Relaxed crystal structures

AgAlSiS4 (I-4), relaxed in HSE06:
{"group": "I-4", "cell": {"a": 5.759, "c": 9.435}, "sites": [["Ag", "2a", 0, 0, 0], ["Al", "2b", 0, 0, 0.5], ["Si", "2d", 0, 0.5, 0.75], ["S", "8g", 0.203, 0.2538, 0.6356]]}

AgAlGeS4 (I-4), relaxed in HSE06:
{"group": "I-4", "cell": {"a": 5.769, "c": 9.68}, "sites": [["Ag", "2a", 0, 0, 0], ["Al", "2b", 0, 0, 0.5], ["Ge", "2d", 0, 0.5, 0.75], ["S", "8g", 0.2116, 0.2449, 0.6327]]}

AgAl2PS6 (Fdd2), relaxed in HSE06:
{"group": "Fdd2", "cell": {"a": 8.045, "b": 8.135, "c": 27.841}, "sites": [["Ag", "8a", 0, 0, 0.8326], ["Al", "8a", 0, 0, 0.3283], ["Al", "8a", 0, 0, 0.6652], ["P", "8a", 0, 0, -0.0061], ["S", "16b", 0.2221, 0.9841, 0.0315], ["S", "16b", 0.473, 0.766, 0.1248], ["S", "16b", 0.7427, 0.9686, 0.2081]]}

AgAlGeS4 (I-4), relaxed in HSE06:
{"group": "I-4", "cell": {"a": 5.66, "c": 9.803}, "sites": [["Ag", "2c", 0, 0.5, 0.25], ["Al", "2b", 0, 0, 0.5], ["Ge", "2d", 0, 0.5, 0.75], ["S", "8g", 0.2178, 0.2697, 0.6153]]}

Ag3CuAl4Si4S16 (P-4), relaxed in HSE06:
{"group": "P-4", "cell": {"a": 8.009, "c": 9.512}, "sites": [["Cu", "1a", 0, 0, 0], ["Ag", "1c", 0.5, 0.5, 0], ["Ag", "2g", 0, 0.5, 0.5003], ["Al", "1b", 0, 0, 0.5], ["Al", "1d", 0.5, 0.5, 0.5], ["Al", "2g", 0, 0.5, 0.0003], ["Si", "4h", 0.2497, 0.2463, 0.7525], ["S", "4h", 0.2291, 0.0193, 0.6377], ["S", "4h", 0.7304, 0.5251, 0.6384], ["S", "4h", 0.7411, 0.0258, 0.1255], ["S", "4h", 0.2288, 0.5197, 0.1378]]}

Ag3CuAl4Ge4S16 (P-4), relaxed in HSE06:
{"group": "P-4", "cell": {"a": 8.014, "c": 9.779}, "sites": [["Cu", "1a", 0, 0, 0], ["Ag", "1c", 0.5, 0.5, 0], ["Ag", "2g", 0, 0.5, 0.4995], ["Al", "1b", 0, 0, 0.5], ["Al", "1d", 0.5, 0.5, 0.5], ["Al", "2g", 0, 0.5, 0.0014], ["Ge", "4h", 0.249, 0.2467, 0.7524], ["S", "4h", 0.2286, 0.0106, 0.6348], ["S", "4h", 0.7304, 0.5157, 0.6352], ["S", "4h", 0.7411, 0.0169, 0.1218], ["S", "4h", 0.2291, 0.5112, 0.1353]]}

AgAlGeS4 (P1), relaxed in HSE06:
{"group": "P1", "cell": {"a": 6.988, "b": 12.144, "c": 7.142, "alpha": 73.31, "beta": 58.87, "gamma": 81.75}, "sites": [["Ag", "1a", 0.428, 0.12, 0.316], ["Ag", "1a", 0.6672, 0.9392, 0.7848], ["Ag", "1a", 0.8727, 0.4553, 0.1244], ["Al", "1a", 0.0461, 0.0323, -0.0134], ["Al", "1a", 0.817, 0.2653, 0.7136], ["Al", "1a", 0.2858, 0.8027, 0.7007], ["Ge", "1a", 0.5464, 0.5368, 0.7261], ["Ge", "1a", 0.317, 0.3008, 0.6944], ["Ge", "1a", 0.7748, 0.7674, 0.2282], ["S", "1a", 0.1575, 0.1833, 0.0359], ["S", "1a", 0.9369, 0.8835, 0.2953], ["S", "1a", 0.6619, 0.3963, 0.9222], ["S", "1a", 0.4307, 0.6764, 0.8942], ["S", "1a", 0.3549, 0.9803, 0.6945], ["S", "1a", 0.7422, 0.0875, 0.9454], ["S", "1a", 0.8451, 0.5847, 0.3752], ["S", "1a", 0.2451, 0.4814, 0.7354], ["S", "1a", 0.1883, 0.2923, 0.4717], ["S", "1a", 0.9132, 0.7734, 0.8661], ["S", "1a", 0.6815, 0.276, 0.4808], ["S", "1a", 0.4166, 0.7899, 0.3484]]}

AgAlGeS4 (Pc), relaxed in HSE06:
{"group": "Pn", "cell": {"a": 8.044, "b": 6.381, "c": 6.229, "beta": 90.21}, "sites": [["Ag", "2a", 0.623, 0.8287, 0], ["Al", "2a", 0.1285, 0.811, 0], ["Ge", "2a", 0.8778, 0.68, 0.4993], ["S", "2a", 0.1171, 0.7895, 0.3649], ["S", "2a", 0.8945, 0.6743, 0.8569], ["S", "2a", 0.6435, 0.8444, 0.4081], ["S", "2a", 0.3557, 0.6456, 0.8727]]}
